Relaxed structures from a DFT study of Ge on N's site in AlN (P63mc)

They can include metastable forms and reference structures, such as a clean host or a free molecule. Learned potentials proposed many of the starting structures, and made any amorphous part.

A periodic cell (Al150GeN149, charge -1), relaxed in r2SCAN:
300
Lattice="15.5355 0 0 -7.7677 13.4541 0 0 0 14.9367" pbc="T T T"
Al -0.001 1.795 0.006
Al 9.32 1.795 0.006
Al 12.427 1.794 0.006
Al -1.554 4.484 0.006
Al 10.873 4.484 0.006
Al -3.108 7.176 0.001
Al -4.663 9.866 0.002
Al -1.554 9.866 0.002
Al -6.215 12.557 0.001
Al -3.108 12.558 0.002
Al -0.002 12.557 0.001
Al 3.106 12.557 0.006
Al 6.212 12.557 0.006
N 4.659 4.417 1.77
N 3.047 7.209 1.77
N 6.272 7.209 1.77
N -0.001 1.796 1.904
N 3.104 1.785 1.891
N 6.215 1.785 1.891
N 9.32 1.796 1.904
N 12.427 1.794 1.903
N -1.553 4.484 1.904
N 1.562 4.491 1.899
N 7.756 4.491 1.899
N 10.872 4.484 1.904
N -3.108 7.178 1.896
N -0.01 7.178 1.891
N 9.329 7.178 1.891
N -4.659 9.868 1.9
N -1.558 9.868 1.9
N 1.546 9.873 1.891
N 4.659 9.855 1.899
N 7.773 9.873 1.891
N -6.213 12.556 1.896
N -3.108 12.554 1.9
N -0.003 12.556 1.896
N 3.107 12.556 1.904
N 6.211 12.556 1.904
Al 4.659 6.279 2.162
Al 1.553 0.895 2.487
Al 4.659 0.897 2.487
Al 7.765 0.895 2.487
Al 10.873 0.897 2.494
Al 13.981 0.897 2.494
Al 0.009 3.594 2.497
Al 3.124 3.59 2.491
Al 6.194 3.59 2.491
Al 9.309 3.594 2.497
Al 12.427 3.588 2.494
Al -1.556 6.28 2.487
Al 1.563 6.293 2.491
Al 7.755 6.293 2.491
Al 10.875 6.28 2.487
Al -3.108 8.969 2.489
Al -0.002 8.97 2.487
Al 3.098 8.952 2.491
Al 6.22 8.953 2.49
Al 9.32 8.97 2.487
Al 4.659 11.648 2.497
Al -4.662 11.66 2.489
Al -1.555 11.66 2.489
Al 1.55 11.66 2.487
Al 7.769 11.66 2.487
N 1.532 0.869 4.386
N 4.659 0.871 4.395
N 7.787 0.869 4.386
N 10.877 0.899 4.392
N 13.978 0.899 4.392
N 3.06 3.471 4.391
N 6.259 3.471 4.391
N 0.002 3.589 4.397
N 9.317 3.589 4.397
N 12.427 3.584 4.392
N -1.589 6.275 4.386
N 1.429 6.297 4.391
Ge 4.659 6.279 4.397
N 7.89 6.297 4.391
N 10.908 6.275 4.386
N -3.108 8.971 4.392
N -0.024 8.983 4.395
N 9.343 8.983 4.395
N 3.028 9.067 4.391
N 6.291 9.067 4.391
N -4.66 11.659 4.392
N -1.556 11.659 4.392
N 1.538 11.692 4.386
N 4.659 11.657 4.396
N 7.781 11.692 4.386
Al 3.078 1.726 4.987
Al 6.241 1.726 4.987
Al -0.001 1.795 4.976
Al 9.32 1.795 4.976
Al 12.427 1.794 4.979
Al -1.554 4.484 4.976
Al 1.576 4.499 4.978
Al 7.742 4.499 4.978
Al 10.873 4.484 4.976
Al -3.108 7.178 4.983
Al -0.074 7.185 4.987
Al 9.393 7.185 4.987
Al 4.659 9.838 4.978
Al -4.651 9.873 4.984
Al -1.566 9.873 4.984
Al 1.508 9.924 4.987
Al 7.811 9.924 4.987
Al -3.108 12.544 4.984
Al -6.213 12.556 4.983
Al -0.004 12.556 4.983
Al 3.107 12.557 4.976
Al 6.212 12.557 4.976
Al 4.659 4.195 5.092
Al 2.855 7.32 5.092
Al 6.464 7.32 5.092
N -0.002 1.791 6.88
N 3.096 1.765 6.891
N 6.223 1.765 6.891
N 9.321 1.79 6.88
N 12.427 1.794 6.881
N -1.558 4.486 6.88
N 1.553 4.485 6.89
N 7.765 4.485 6.89
N 10.877 4.486 6.88
N -3.108 7.18 6.884
N -0.031 7.181 6.891
N 9.35 7.181 6.891
N -4.655 9.87 6.885
N -1.561 9.87 6.885
N 1.532 9.889 6.891
N 4.659 9.865 6.89
N 7.787 9.889 6.891
N -3.108 12.55 6.885
N -6.212 12.555 6.884
N -0.005 12.555 6.884
N 3.103 12.56 6.88
N 6.215 12.56 6.88
N 4.659 4.374 6.982
N 3.01 7.231 6.982
N 6.308 7.231 6.982
Al 4.659 6.278 7.289
Al 1.544 0.888 7.478
Al 4.659 0.888 7.476
Al 7.774 0.888 7.478
Al 10.875 0.898 7.468
Al 13.979 0.898 7.468
Al -0.004 3.586 7.462
Al 3.083 3.556 7.508
Al 6.236 3.556 7.508
Al 9.322 3.586 7.462
Al 12.427 3.586 7.468
Al -1.567 6.276 7.478
Al 1.513 6.275 7.508
Al 7.805 6.275 7.507
Al 10.886 6.276 7.477
Al -3.108 8.97 7.475
Al -0.009 8.974 7.476
Al 3.09 9.005 7.508
Al 6.229 9.005 7.508
Al 9.327 8.974 7.476
Al -4.661 11.66 7.475
Al -1.556 11.66 7.475
Al 1.548 11.672 7.478
Al 4.659 11.663 7.462
Al 7.77 11.672 7.478
N 4.659 6.279 9.3
N 1.546 0.892 9.375
N 4.659 0.891 9.374
N 7.773 0.892 9.375
N 10.875 0.898 9.37
N 13.979 0.898 9.37
N -0.012 3.582 9.365
N 3.085 3.572 9.396
N 6.233 3.572 9.396
N 9.33 3.582 9.364
N 12.427 3.586 9.37
N -1.562 6.275 9.375
N 1.528 6.269 9.396
N 7.79 6.269 9.396
N 10.881 6.275 9.375
N -3.108 8.969 9.375
N -0.006 8.972 9.374
N 3.102 8.995 9.396
N 6.216 8.995 9.396
N 9.325 8.972 9.374
N -4.662 11.66 9.375
N -1.555 11.66 9.375
N 1.551 11.668 9.375
N 4.659 11.672 9.365
N 7.768 11.668 9.375
Al 4.659 4.495 9.911
Al 3.115 7.17 9.911
Al 6.204 7.17 9.911
Al -0.005 1.793 9.961
Al 3.103 1.782 9.965
Al 6.216 1.782 9.965
Al 9.324 1.793 9.961
Al 12.427 1.794 9.96
Al -1.557 4.482 9.961
Al 1.537 4.476 9.963
Al 7.781 4.476 9.963
Al 10.876 4.482 9.961
Al -3.108 7.175 9.966
Al -0.013 7.179 9.965
Al 9.331 7.179 9.965
Al -4.66 9.868 9.964
Al -1.557 9.867 9.964
Al 1.544 9.875 9.965
Al 4.659 9.884 9.963
Al 7.775 9.875 9.965
Al -6.216 12.557 9.966
Al -3.108 12.555 9.964
Al -0.001 12.557 9.966
Al 3.107 12.561 9.961
Al 6.212 12.561 9.961
N 1.539 4.477 11.85
N 4.659 4.483 11.831
N 7.779 4.477 11.85
N 3.104 7.176 11.831
N 6.214 7.176 11.831
N 4.659 9.881 11.85
N -0.004 1.793 11.861
N 3.105 1.78 11.856
N 6.214 1.78 11.856
N 9.322 1.793 11.861
N 12.427 1.794 11.861
N -1.557 4.483 11.861
N 10.876 4.483 11.861
N -3.108 7.176 11.863
N -0.014 7.182 11.856
N 9.332 7.182 11.856
N -4.659 9.868 11.861
N -1.558 9.868 11.861
N 1.541 9.874 11.856
N 7.778 9.874 11.856
N -6.215 12.557 11.863
N -3.108 12.554 11.861
N -0.002 12.557 11.863
N 3.106 12.56 11.861
N 6.213 12.56 11.861
Al 4.659 0.893 12.449
Al 3.099 3.583 12.413
Al 6.219 3.583 12.413
Al 1.545 6.275 12.413
Al 4.659 6.279 12.412
Al 7.774 6.275 12.413
Al -0.005 8.971 12.449
Al 3.105 8.977 12.413
Al 6.214 8.977 12.413
Al 9.323 8.971 12.449
Al 1.55 0.896 12.452
Al 7.768 0.896 12.451
Al 10.874 0.897 12.453
Al 13.98 0.897 12.453
Al -0.004 3.586 12.454
Al 9.323 3.586 12.454
Al 12.427 3.587 12.453
Al -1.557 6.277 12.451
Al 10.875 6.277 12.451
Al -3.108 8.97 12.452
Al -4.662 11.66 12.452
Al -1.555 11.66 12.452
Al 1.552 11.662 12.451
Al 4.659 11.664 12.454
Al 7.766 11.662 12.451
N 1.548 0.895 14.348
N 4.659 0.895 14.344
N 7.77 0.895 14.348
N 3.087 3.575 14.302
N 6.231 3.575 14.302
N -1.559 6.276 14.348
N 1.532 6.269 14.302
N 4.659 6.279 14.321
N 7.787 6.269 14.302
N 10.877 6.276 14.348
N -3.108 8.97 14.349
N -0.003 8.97 14.344
N 3.103 8.992 14.302
N 6.215 8.992 14.302
N 9.322 8.97 14.344
N -4.661 11.66 14.349
N -1.556 11.66 14.349
N 1.552 11.665 14.348
N 7.766 11.665 14.348
N 10.874 0.897 14.352
N 13.98 0.897 14.352
N -0.004 3.586 14.352
N 9.323 3.586 14.352
N 12.427 3.587 14.352
N 4.659 11.663 14.352
Al 3.104 1.795 14.932
Al 6.214 1.795 14.932
Al 4.659 4.446 14.85
Al 1.557 4.488 14.928
Al 7.761 4.488 14.928
Al -0.001 7.174 14.932
Al 3.072 7.195 14.85
Al 6.246 7.195 14.85
Al 9.32 7.174 14.932
Al 1.554 9.867 14.932
Al 4.659 9.86 14.928
Al 7.765 9.867 14.932
